Relaxed point defects in HfZr2Al12C12 (P-31m)

Each is one defect in a periodic cell, named by the atoms that it adds and removes. Nearby atoms may have rearranged, and its site needn't be the most stable one. Unless it was free, the lattice is the bulk crystal's, which may come from another functional.

Al in place of one Zr atom (Al97C96Hf8Zr15, charge -1), relaxed in r2SCAN:
216
Lattice="-8.6819 -5.0125 -10.951 -8.6819 -5.0125 10.951 -14.4698 5.0125 0" pbc="T T T"
C -15.423 -3.349 -9.585
C -18.324 -1.656 -9.587
C -21.239 0.01 -9.586
Al -10.604 -5 -8.648
Al -13.491 -3.341 -8.646
Al -22.193 -1.66 -8.646
Al -16.397 -1.667 -8.646
Al -19.298 0.011 -8.647
C -16.399 -5.011 -6.722
C -10.611 -5.011 -6.723
C -19.293 -3.34 -6.721
C -13.504 -3.341 -6.721
C -7.718 -3.339 -6.722
C -22.187 -1.67 -6.721
C -16.399 -1.67 -6.721
C -10.609 -1.672 -6.723
C -19.294 0.001 -6.721
Al -18.329 -5.012 -6.384
Al -12.54 -5.013 -6.386
Al -21.222 -3.34 -6.387
Al -15.434 -3.341 -6.387
Al -9.645 -3.341 -6.386
Al -24.117 -1.67 -6.388
Al -18.33 -1.67 -6.386
Al -12.535 -1.672 -6.392
Al -21.224 0.004 -6.393
Al -15.434 0 -6.387
Al -18.329 1.672 -6.388
Al -13.51 -6.683 -4.554
Al -22.186 -5.013 -4.559
Al -16.4 -5.013 -4.561
Al -10.612 -5.013 -4.56
Al -25.082 -3.342 -4.56
Al -19.291 -3.345 -4.554
Al -13.506 -3.341 -4.561
Al -7.716 -3.342 -4.564
Al -22.185 -1.671 -4.56
Al -16.399 -1.672 -4.559
Al -10.611 -1.672 -4.564
Al -4.822 -1.67 -4.559
Al -19.293 -0.001 -4.561
Al -13.503 -0.001 -4.562
Al -16.398 1.671 -4.56
C -15.436 -6.684 -4.225
C -18.327 -5.014 -4.226
C -12.541 -5.014 -4.225
C -27.011 -3.341 -4.225
C -21.221 -3.342 -4.226
C -15.435 -3.343 -4.223
C -9.646 -3.343 -4.225
C -24.116 -1.673 -4.226
C -18.328 -1.673 -4.225
C -12.54 -1.673 -4.227
C -6.751 -1.672 -4.225
C -21.221 -0.001 -4.225
C -15.433 -0.001 -4.227
C -9.645 -0.002 -4.226
C -18.328 1.67 -4.226
Al -21.209 -6.683 -2.299
Al -15.486 -6.684 -2.292
Al -18.304 -5.056 -2.292
Al -24.118 -5.013 -2.302
Al -12.555 -5.015 -2.3
Al -21.215 -3.353 -2.3
Al -15.441 -3.354 -2.299
Al -27.022 -3.341 -2.3
Al -9.648 -3.344 -2.302
Al -24.119 -1.673 -2.301
Al -18.323 -1.682 -2.3
Al -12.543 -1.673 -2.303
Al -6.75 -1.669 -2.302
Al -21.221 -0.003 -2.301
Al -15.433 0.001 -2.302
Al -9.647 0 -2.303
Al -18.325 1.67 -2.301
Al -12.541 1.672 -2.303
Al -15.43 3.354 -2.3
C -16.425 -8.333 -1.353
C -19.262 -6.672 -1.355
C -13.525 -6.674 -1.357
C -27.968 -5.008 -1.364
C -22.17 -5.014 -1.364
C -16.406 -5.047 -1.355
C -10.603 -5.015 -1.361
C -25.091 -3.351 -1.361
C -19.292 -3.364 -1.359
C -13.517 -3.357 -1.365
C -7.722 -3.354 -1.36
C -22.191 -1.664 -1.361
C -16.406 -1.665 -1.363
C -10.619 -1.661 -1.362
C -4.825 -1.658 -1.361
C -19.279 -0.005 -1.361
C -13.493 0.001 -1.365
C -7.704 0.001 -1.362
C -16.405 1.664 -1.361
C -10.618 1.662 -1.363
C -13.513 3.359 -1.365
Hf -17.363 -9.976 0.004
Zr -20.212 -8.326 0.003
Zr -14.516 -8.33 0.003
Zr -23.139 -6.683 0.001
Al -17.361 -6.681 0.003
Zr -11.588 -6.686 0.003
Hf -26.056 -5.004 0.002
Hf -20.216 -5.039 0.002
Hf -14.513 -5.035 0.002
Zr -17.362 -3.393 0.002
Zr -23.142 -3.349 0.002
Zr -11.589 -3.349 0.002
Zr -20.249 -1.685 0.005
Zr -14.477 -1.68 0
Zr -8.682 -1.67 0.002
Zr -2.887 -1.662 0.003
Hf -23.154 -0.005 0.004
Hf -17.362 -0.013 0.002
Hf -11.58 0 -0.001
Hf -5.773 0.009 0.002
Zr -20.252 1.669 0.005
Zr -14.471 1.684 0.001
Zr -8.679 1.674 -0.001
Zr -11.584 3.357 -0.002
C -18.302 -8.332 1.36
C -21.204 -6.672 1.365
C -15.467 -6.671 1.359
C -24.124 -5.013 1.365
C -18.321 -5.046 1.357
C -12.559 -5.015 1.368
C -21.211 -3.356 1.368
C -15.434 -3.361 1.364
C -9.641 -3.354 1.365
C -27.008 -3.35 1.367
C -24.11 -1.661 1.369
C -18.321 -1.666 1.368
C -12.538 -1.662 1.365
C -6.745 -1.66 1.366
C -21.233 -0.002 1.367
C -15.447 -0.004 1.365
C -9.659 0.002 1.365
C -3.866 0.004 1.368
C -18.321 1.66 1.369
C -12.536 1.664 1.364
C -15.428 3.357 1.368
Al -16.422 -8.313 2.295
Al -19.244 -6.684 2.295
Al -13.52 -6.682 2.303
Al -16.423 -5.054 2.296
Al -22.174 -5.013 2.305
Al -10.614 -5.014 2.307
Al -19.285 -3.355 2.303
Al -13.512 -3.353 2.306
Al -25.08 -3.341 2.306
Al -7.718 -3.342 2.306
Al -22.187 -1.672 2.307
Al -16.406 -1.681 2.305
Al -10.613 -1.671 2.306
Al -4.821 -1.667 2.307
Al -19.29 -0.002 2.308
Al -13.508 -0.001 2.306
Al -7.714 0 2.306
Al -16.4 1.669 2.307
Al -10.613 1.674 2.306
C -13.507 -6.683 4.228
C -22.186 -5.013 4.23
C -16.4 -5.014 4.229
C -10.612 -5.012 4.231
C -25.081 -3.34 4.231
C -19.292 -3.344 4.227
C -13.506 -3.342 4.23
C -7.718 -3.34 4.23
C -22.187 -1.67 4.232
C -16.399 -1.672 4.23
C -10.612 -1.67 4.229
C -4.823 -1.67 4.231
C -19.294 0 4.232
C -13.506 0.001 4.23
C -16.4 1.671 4.231
Al -15.436 -6.684 4.565
Al -18.327 -5.016 4.565
Al -12.54 -5.013 4.565
Al -21.221 -3.342 4.563
Al -15.436 -3.346 4.558
Al -9.648 -3.341 4.568
Al -24.117 -1.669 4.567
Al -18.329 -1.672 4.564
Al -12.541 -1.671 4.564
Al -6.752 -1.67 4.568
Al -21.223 0.001 4.566
Al -15.435 -0.001 4.564
Al -18.33 1.672 4.566
Al -16.398 -5.013 6.386
Al -10.609 -5.008 6.396
Al -19.292 -3.343 6.389
Al -13.505 -3.341 6.391
Al -7.719 -3.339 6.39
Al -22.186 -1.67 6.392
Al -16.398 -1.673 6.389
Al -10.61 -1.67 6.39
Al -19.294 0 6.392
C -12.539 -5.012 6.725
C -21.222 -3.342 6.723
C -15.434 -3.342 6.725
C -9.646 -3.339 6.725
C -24.116 -1.67 6.726
C -18.329 -1.672 6.723
C -12.539 -1.671 6.727
C -21.223 0.002 6.727
C -15.434 -0.001 6.724
Al -15.43 -3.342 8.648
Al -18.33 -1.668 8.648
Al -12.532 -5.001 8.651
Al -9.621 -3.297 8.658
Al -21.229 0.012 8.651
C -10.592 -5 9.594
C -13.504 -3.351 9.587
C -16.406 -1.66 9.587

Al in place of one Hf atom (Al97C96Hf7Zr16, charge -1), loosely relaxed in r2SCAN:
216
Lattice="-8.6819 -5.0125 -10.951 -8.6819 -5.0125 10.951 -14.4698 5.0125 0" pbc="T T T"
C -15.424 -3.353 -9.587
C -18.324 -1.659 -9.584
C -21.258 0 -9.583
Al -10.566 -5.014 -8.654
Al -22.209 -1.633 -8.653
Al -13.494 -3.342 -8.647
Al -16.399 -1.67 -8.645
Al -19.3 0 -8.646
C -16.4 -5.011 -6.721
C -10.61 -5.012 -6.722
C -19.294 -3.34 -6.721
C -13.504 -3.341 -6.722
C -7.718 -3.343 -6.721
C -22.188 -1.67 -6.721
C -16.399 -1.67 -6.72
C -10.61 -1.672 -6.723
C -19.294 0.001 -6.722
Al -12.536 -5.013 -6.392
Al -21.224 -3.339 -6.392
Al -15.433 -3.341 -6.388
Al -9.646 -3.343 -6.387
Al -24.115 -1.671 -6.387
Al -18.328 -1.67 -6.387
Al -12.539 -1.671 -6.388
Al -21.223 -0.001 -6.386
Al -15.435 0.002 -6.386
Al -18.328 1.67 -6.386
Al -13.505 -6.683 -4.561
Al -22.186 -5.013 -4.561
Al -16.399 -5.013 -4.561
Al -10.611 -5.014 -4.565
Al -25.082 -3.343 -4.561
Al -19.294 -3.343 -4.561
Al -13.504 -3.343 -4.562
Al -7.717 -3.343 -4.565
Al -22.187 -1.671 -4.563
Al -16.398 -1.67 -4.56
Al -10.61 -1.672 -4.562
Al -4.823 -1.671 -4.561
Al -19.291 0.001 -4.56
Al -13.505 0.001 -4.561
Al -16.397 1.675 -4.556
C -15.435 -6.684 -4.226
C -18.327 -5.014 -4.226
C -12.539 -5.014 -4.227
C -27.012 -3.342 -4.226
C -21.222 -3.342 -4.226
C -15.433 -3.341 -4.227
C -9.646 -3.343 -4.226
C -24.116 -1.673 -4.226
C -18.328 -1.672 -4.227
C -12.54 -1.672 -4.229
C -6.752 -1.673 -4.227
C -21.22 -0.001 -4.226
C -15.434 0.001 -4.226
C -9.646 -0.001 -4.228
C -18.327 1.672 -4.226
Al -21.217 -6.692 -2.301
Al -15.438 -6.689 -2.302
Al -24.119 -5.015 -2.302
Al -18.324 -5.022 -2.301
Al -12.543 -5.015 -2.303
Al -27.022 -3.345 -2.301
Al -21.22 -3.346 -2.302
Al -15.433 -3.342 -2.303
Al -9.646 -3.344 -2.303
Al -24.118 -1.671 -2.302
Al -18.326 -1.67 -2.302
Al -12.542 -1.669 -2.304
Al -6.749 -1.67 -2.303
Al -21.221 0.001 -2.302
Al -15.431 0.011 -2.301
Al -9.647 0.002 -2.304
Al -18.32 1.68 -2.301
Al -12.543 1.675 -2.303
Al -15.412 3.383 -2.296
C -16.417 -8.385 -1.365
C -19.295 -6.682 -1.36
C -13.515 -6.677 -1.365
C -27.974 -5.013 -1.359
C -22.173 -5.016 -1.362
C -16.388 -5.015 -1.364
C -10.601 -5.013 -1.362
C -25.091 -3.355 -1.362
C -19.297 -3.356 -1.362
C -13.511 -3.352 -1.366
C -7.723 -3.352 -1.363
C -22.193 -1.661 -1.361
C -16.405 -1.656 -1.362
C -10.618 -1.66 -1.364
C -4.825 -1.66 -1.365
C -19.277 0.002 -1.362
C -13.495 0.003 -1.365
C -7.705 0 -1.365
C -16.399 1.67 -1.357
C -10.62 1.663 -1.365
C -13.522 3.371 -1.364
Al -17.362 -10.019 0.003
Zr -20.218 -8.38 0.001
Zr -14.51 -8.376 0.002
Zr -23.142 -6.691 0.001
Zr -17.362 -6.73 0.001
Zr -11.59 -6.691 0.001
Hf -26.056 -5.014 0.002
Hf -20.25 -5.024 0.004
Hf -14.476 -5.019 0
Hf -8.682 -5.012 0.001
Zr -17.362 -3.353 0.001
Zr -23.154 -3.346 0.004
Zr -11.58 -3.341 -0.002
Zr -5.774 -3.333 0.001
Zr -20.253 -1.672 0.004
Zr -14.471 -1.657 0.001
Zr -8.68 -1.668 -0.002
Zr -2.855 -1.645 0.002
Hf -17.358 0.007 0.002
Hf -11.583 0.012 -0.002
Hf -5.778 0.001 0
Zr -14.467 1.718 0.002
Zr -8.693 1.68 0.001
Zr -11.618 3.363 0.001
C -18.309 -8.385 1.366
C -21.213 -6.675 1.367
C -15.433 -6.679 1.363
C -24.129 -5.013 1.367
C -18.339 -5.016 1.367
C -12.556 -5.014 1.365
C -27.009 -3.353 1.367
C -21.215 -3.354 1.367
C -15.429 -3.356 1.364
C -9.641 -3.351 1.364
C -24.111 -1.661 1.365
C -18.321 -1.66 1.368
C -12.536 -1.657 1.365
C -6.743 -1.658 1.365
C -21.233 0 1.365
C -15.446 0.003 1.367
C -9.66 0.004 1.364
C -3.862 0.001 1.364
C -18.319 1.664 1.367
C -12.537 1.667 1.365
C -15.417 3.371 1.369
Al -16.419 -8.392 2.298
Al -19.29 -6.689 2.304
Al -13.512 -6.692 2.305
Al -22.187 -5.015 2.307
Al -16.403 -5.022 2.304
Al -10.612 -5.014 2.305
Al -25.084 -3.342 2.306
Al -19.29 -3.343 2.307
Al -13.508 -3.342 2.305
Al -7.715 -3.342 2.305
Al -22.188 -1.669 2.306
Al -16.4 -1.67 2.306
Al -10.613 -1.667 2.305
Al -4.811 -1.669 2.304
Al -19.291 0.003 2.306
Al -13.511 0.009 2.304
Al -7.715 0.002 2.305
Al -16.396 1.677 2.305
Al -10.616 1.681 2.304
C -13.506 -6.684 4.229
C -22.188 -5.012 4.231
C -16.4 -5.013 4.229
C -10.613 -5.011 4.228
C -25.082 -3.34 4.23
C -19.293 -3.341 4.231
C -13.506 -3.34 4.229
C -7.717 -3.339 4.228
C -22.188 -1.67 4.229
C -16.4 -1.671 4.231
C -10.612 -1.67 4.229
C -4.822 -1.67 4.229
C -19.294 0.001 4.23
C -13.506 0.002 4.23
C -16.399 1.672 4.229
Al -15.436 -6.687 4.559
Al -18.329 -5.013 4.563
Al -12.542 -5.013 4.563
Al -21.223 -3.341 4.564
Al -15.435 -3.342 4.563
Al -9.647 -3.341 4.566
Al -24.117 -1.67 4.567
Al -18.33 -1.669 4.566
Al -12.54 -1.669 4.564
Al -6.751 -1.67 4.563
Al -21.223 0.001 4.567
Al -15.435 0 4.564
Al -9.648 0 4.564
Al -18.328 1.67 4.565
Al -16.398 -5.015 6.389
Al -10.611 -5.011 6.389
Al -19.294 -3.342 6.39
Al -13.505 -3.342 6.39
Al -7.718 -3.341 6.389
Al -22.188 -1.669 6.39
Al -16.4 -1.671 6.391
Al -10.609 -1.673 6.395
Al -19.297 0 6.395
C -12.54 -5.013 6.724
C -21.223 -3.341 6.724
C -15.435 -3.342 6.724
C -9.646 -3.342 6.722
C -24.116 -1.669 6.723
C -18.33 -1.671 6.725
C -12.54 -1.672 6.725
C -21.224 0 6.723
C -15.433 -0.002 6.724
Al -12.534 -5.012 8.649
Al -15.435 -3.343 8.649
Al -9.624 -3.381 8.654
Al -18.34 -1.669 8.65
Al -21.27 0.001 8.655
C -10.577 -5.012 9.585
C -13.509 -3.353 9.587
C -16.41 -1.659 9.589
